Relaxed crystal structures

K2Au4S3 (Pmmn), relaxed in r2SCAN:
{"group": "Pmmn", "origin": 2, "cell": {"a": 7.763, "b": 12.319, "c": 4.55}, "sites": [["K", "4f", 0.5384, 0.25, 0.2743], ["Au", "4c", 0, 0, 0], ["Au", "4e", 0.25, 0.0859, 0.5329], ["S", "2a", 0.25, 0.25, 0.7905], ["S", "4e", 0.25, 0.5693, 0.2276]]}

Li2Au4S3 (I-42m), relaxed in r2SCAN:
{"group": "I-42m", "cell": {"a": 4.723, "c": 16.432}, "sites": [["Li", "4d", 0, 0.5, 0.25], ["Au", "8i", 0.2638, 0.2638, 0.0902], ["S", "2a", 0, 0, 0], ["S", "4e", 0, 0, 0.3062]]}

K2Au4S3 (I-42m), relaxed in r2SCAN:
{"group": "I-42m", "cell": {"a": 5.501, "c": 16.02}, "sites": [["K", "4d", 0, 0.5, 0.25], ["Au", "8i", 0.258, 0.258, 0.0717], ["S", "2a", 0, 0, 0], ["S", "4e", 0, 0, 0.3456]]}

Li2Ag4S3 (I-42m), relaxed in r2SCAN:
{"group": "I-42m", "cell": {"a": 4.416, "c": 18.815}, "sites": [["Li", "4d", 0, 0.5, 0.25], ["Ag", "8i", 0.2673, 0.2673, 0.0896], ["S", "2a", 0, 0, 0], ["S", "4e", 0, 0, 0.3093]]}

Na2Ag4S3 (C2/m), relaxed in r2SCAN:
{"group": "C2/m", "cell": {"a": 16.301, "b": 4.186, "c": 11.221, "beta": 107.91}, "sites": [["Na", "4i", 0.6858, 0, 0.353], ["Na", "4i", 0.1694, 0, 0.8441], ["Ag", "4i", 0.11, 0, 0.1033], ["Ag", "4i", 0.1044, 0, 0.5195], ["Ag", "4i", 0.5091, 0, 0.879], ["Ag", "4i", 0.5302, 0, 0.6355], ["S", "4i", 0.0387, 0, 0.2827], ["S", "4i", 0.6569, 0, 0.028], ["S", "4i", 0.6845, 0, 0.6314]]}

K2Au4S3 (P-421m), relaxed in r2SCAN:
{"group": "P-42_1m", "cell": {"a": 9.982, "c": 4.592}, "sites": [["K", "4e", 0.3715, 0.8715, -0.0048], ["Au", "8f", 0.9198, 0.1667, 0.3164], ["S", "2a", 0, 0, 0], ["S", "4e", 0.1624, 0.6624, 0.6028]]}
